Relaxed crystal structures

K2FeAlO4 (Pc), relaxed in r2SCAN+U:
{"group": "Pn", "cell": {"a": 5.562, "b": 5.606, "c": 7.878, "beta": 89.91}, "sites": [["Fe", "2a", 0, 0.793, 0.1255], ["Al", "2a", 0.5012, 0.7061, 0.8752], ["K", "2a", 0.4836, 0.2158, 0.1231], ["K", "2a", 0.9821, 0.2841, 0.8773], ["O", "2a", 0.3224, 0.7667, 0.0549], ["O", "2a", 0.8053, 0.7356, 0.9357], ["O", "2a", 0.9455, 0.1082, 0.1991], ["O", "2a", 0.4469, 0.4087, 0.812]]}

CsRbFe2O4 (P21), relaxed in r2SCAN+U:
{"group": "P2_1", "cell": {"a": 8.197, "b": 5.923, "c": 5.866, "beta": 90.43}, "sites": [["Fe", "2a", 0.1273, -0.0278, 0.0381], ["Fe", "2a", 0.3773, 0, 0.5329], ["Rb", "2a", 0.1106, 0.4653, 0.4532], ["Cs", "2a", 0.3678, 0.5013, 0.9546], ["O", "2a", -0.0101, 0.2205, 0.0629], ["O", "2a", 0.4513, 0.2901, 0.4543], ["O", "2a", 0.2139, 0.9096, 0.3273], ["O", "2a", 0.2896, 1.0247, 0.8243]]}
